Relaxed surfaces of Ni4N (Pm-3m)

Miller indices refer to the conventional cell with roughly a = 3.7 Å. A slab's termination, or an adsorbate's site, needn't be the most stable one. Unless it was free, the lattice is the bulk crystal's, which may come from another functional.

A (100) slab with OH added as an adsorbate (HN16Ni64O, net moment 23.2 μB), relaxed in r2SCAN with the first 40 atoms held:
82
Lattice="7.3881 0 0 0 7.3881 0 0 0 26.9676" pbc="T T F"
N 1.847 1.847 5.666
N 5.541 1.847 5.666
N 1.847 5.541 5.666
N 5.541 5.541 5.666
Ni 1.847 0 5.884
Ni 5.541 0 5.884
Ni 0 1.847 5.884
Ni 3.694 1.847 5.884
Ni 1.847 3.694 5.884
Ni 5.541 3.694 5.884
Ni 0 5.541 5.884
Ni 3.694 5.541 5.884
Ni 0 0 7.635
Ni 3.694 0 7.635
Ni 1.847 1.847 7.591
Ni 5.541 1.847 7.591
Ni 0 3.694 7.635
Ni 3.694 3.694 7.635
Ni 1.847 5.541 7.591
Ni 5.541 5.541 7.591
Ni 1.847 0 9.439
Ni 5.541 0 9.439
Ni 0 1.847 9.439
Ni 3.694 1.847 9.439
Ni 1.847 3.694 9.439
Ni 5.541 3.694 9.439
Ni 0 5.541 9.439
Ni 3.694 5.541 9.439
N 1.847 1.847 9.46
N 5.541 1.847 9.46
N 1.847 5.541 9.46
N 5.541 5.541 9.46
Ni 0 0 11.309
Ni 3.694 0 11.309
Ni 1.847 1.847 11.309
Ni 5.541 1.847 11.309
Ni 0 3.694 11.309
Ni 3.694 3.694 11.309
Ni 1.847 5.541 11.309
Ni 5.541 5.541 11.309
Ni 3.695 1.852 13.144
Ni 1.853 3.693 13.143
Ni 5.541 3.694 13.149
Ni 3.695 5.539 13.148
Ni 1.849 0 13.166
Ni 5.533 0 13.166
Ni 0.001 1.847 13.171
N 1.848 1.847 13.172
N 5.542 1.846 13.169
Ni 0 5.534 13.169
N 1.847 5.541 13.165
N 5.542 5.541 13.167
Ni 3.702 0 14.992
Ni 5.535 1.849 15.017
Ni 1.853 1.851 15.015
Ni 0.003 3.698 14.993
Ni 3.69 3.69 14.986
Ni 1.849 5.529 15.013
Ni 5.547 5.545 15.02
Ni 7.384 7.387 14.993
Ni 1.818 0.009 16.829
Ni 3.708 1.797 16.802
Ni 1.792 3.704 16.825
Ni 5.563 3.699 16.773
Ni 3.7 5.557 16.773
Ni 5.642 0.003 16.944
Ni 0.013 1.826 16.854
N 5.558 1.848 16.896
N 1.872 1.865 16.903
N 5.548 5.549 16.889
Ni 0.004 5.623 16.933
N 1.852 5.554 16.885
Ni 3.653 3.652 18.58
Ni 7.371 3.759 18.599
Ni 3.734 7.386 18.584
Ni 1.831 1.834 18.711
Ni 5.48 1.987 18.679
Ni 5.396 5.409 18.686
Ni 1.985 5.497 18.673
Ni 0.041 7.365 18.79
O 0.906 1.024 20.158
H 1.456 0.498 20.749

A (100) slab with OH added as an adsorbate (HN16Ni64O, net moment 22.8 μB), relaxed in r2SCAN with the first 40 atoms held:
82
Lattice="7.3881 0 0 0 7.3881 0 0 0 26.9676" pbc="T T F"
N 1.847 1.847 5.666
N 5.541 1.847 5.666
N 1.847 5.541 5.666
N 5.541 5.541 5.666
Ni 1.847 0 5.884
Ni 5.541 0 5.884
Ni 0 1.847 5.884
Ni 3.694 1.847 5.884
Ni 1.847 3.694 5.884
Ni 5.541 3.694 5.884
Ni 0 5.541 5.884
Ni 3.694 5.541 5.884
Ni 0 0 7.635
Ni 3.694 0 7.635
Ni 1.847 1.847 7.591
Ni 5.541 1.847 7.591
Ni 0 3.694 7.635
Ni 3.694 3.694 7.635
Ni 1.847 5.541 7.591
Ni 5.541 5.541 7.591
Ni 1.847 0 9.439
Ni 5.541 0 9.439
Ni 0 1.847 9.439
Ni 3.694 1.847 9.439
Ni 1.847 3.694 9.439
Ni 5.541 3.694 9.439
Ni 0 5.541 9.439
Ni 3.694 5.541 9.439
N 1.847 1.847 9.46
N 5.541 1.847 9.46
N 1.847 5.541 9.46
N 5.541 5.541 9.46
Ni 0 0 11.309
Ni 3.694 0 11.309
Ni 1.847 1.847 11.309
Ni 5.541 1.847 11.309
Ni 0 3.694 11.309
Ni 3.694 3.694 11.309
Ni 1.847 5.541 11.309
Ni 5.541 5.541 11.309
Ni 3.696 1.812 13.146
Ni 7.384 1.814 13.148
Ni 5.529 3.694 13.135
Ni 3.696 5.576 13.146
Ni 7.384 5.574 13.148
Ni 1.859 0 13.168
Ni 5.528 0 13.225
N 5.541 1.85 13.184
N 1.845 1.85 13.151
Ni 1.852 3.694 13.151
N 1.845 5.538 13.151
N 5.541 5.538 13.184
Ni 0.027 0 14.951
Ni 3.657 0 14.96
Ni 1.844 1.9 15
Ni 5.536 1.982 15.037
Ni 3.707 3.694 15.009
Ni 7.374 3.694 15.004
Ni 5.536 5.406 15.037
Ni 1.844 5.488 15
Ni 5.537 0 16.498
Ni 1.799 0 16.79
Ni 1.857 3.694 16.761
N 1.849 1.847 16.864
Ni 3.704 1.812 16.862
Ni 7.386 1.831 16.866
N 1.849 5.541 16.864
Ni 3.704 5.576 16.862
Ni 7.386 5.557 16.866
N 5.54 1.831 16.955
N 5.54 5.557 16.955
Ni 5.613 3.694 17.108
Ni 0.111 3.694 18.634
Ni 3.676 3.694 18.597
Ni 3.354 0 18.691
Ni 5.582 1.281 18.668
Ni 1.898 2.023 18.685
Ni 1.898 5.365 18.685
Ni 5.582 6.107 18.668
Ni 0.509 0 18.903
O 6.243 0 20
H 6.144 0 20.955

A (100) slab with OH added as an adsorbate (HN16Ni64O, net moment 22.4 μB), relaxed in r2SCAN with the first 40 atoms held:
82
Lattice="7.3881 0 0 0 7.3881 0 0 0 26.9676" pbc="T T F"
N 1.847 1.847 5.666
N 5.541 1.847 5.666
N 1.847 5.541 5.666
N 5.541 5.541 5.666
Ni 1.847 0 5.884
Ni 5.541 0 5.884
Ni 0 1.847 5.884
Ni 3.694 1.847 5.884
Ni 1.847 3.694 5.884
Ni 5.541 3.694 5.884
Ni 0 5.541 5.884
Ni 3.694 5.541 5.884
Ni 0 0 7.635
Ni 3.694 0 7.635
Ni 1.847 1.847 7.591
Ni 5.541 1.847 7.591
Ni 0 3.694 7.635
Ni 3.694 3.694 7.635
Ni 1.847 5.541 7.591
Ni 5.541 5.541 7.591
Ni 1.847 0 9.439
Ni 5.541 0 9.439
Ni 0 1.847 9.439
Ni 3.694 1.847 9.439
Ni 1.847 3.694 9.439
Ni 5.541 3.694 9.439
Ni 0 5.541 9.439
Ni 3.694 5.541 9.439
N 1.847 1.847 9.46
N 5.541 1.847 9.46
N 1.847 5.541 9.46
N 5.541 5.541 9.46
Ni 0 0 11.309
Ni 3.694 0 11.309
Ni 1.847 1.847 11.309
Ni 5.541 1.847 11.309
Ni 0 3.694 11.309
Ni 3.694 3.694 11.309
Ni 1.847 5.541 11.309
Ni 5.541 5.541 11.309
Ni 3.694 1.847 13.142
Ni 3.694 5.541 13.132
Ni 1.817 0.001 13.165
Ni 5.571 0.001 13.165
Ni 0 1.847 13.195
N 1.846 1.847 13.163
N 5.542 1.847 13.163
Ni 1.817 3.693 13.165
Ni 5.571 3.693 13.165
Ni 0 5.541 13.174
N 1.848 5.541 13.168
N 5.54 5.541 13.168
Ni 3.694 0.006 15.014
Ni 1.953 1.847 15.022
Ni 5.435 1.847 15.022
Ni 0 3.732 14.991
Ni 3.694 3.688 15.014
Ni 1.891 5.541 15.02
Ni 5.497 5.541 15.02
Ni 0 7.35 14.991
Ni 0 1.847 16.647
Ni 3.694 5.541 16.789
Ni 1.784 0.002 16.856
Ni 5.604 0.002 16.856
N 1.836 1.847 16.89
N 5.552 1.847 16.89
Ni 1.784 3.692 16.856
Ni 5.604 3.692 16.856
N 1.847 5.541 16.891
N 5.541 5.541 16.891
Ni 3.694 1.847 16.998
Ni 0 5.541 16.966
Ni 3.694 3.761 18.636
Ni 3.694 7.321 18.636
Ni 1.957 1.847 18.721
Ni 5.431 1.847 18.721
Ni 0 3.738 18.715
Ni 1.927 5.541 18.697
Ni 5.461 5.541 18.697
Ni 0 7.344 18.715
O 0 1.847 19.635
H 0 1.847 20.601
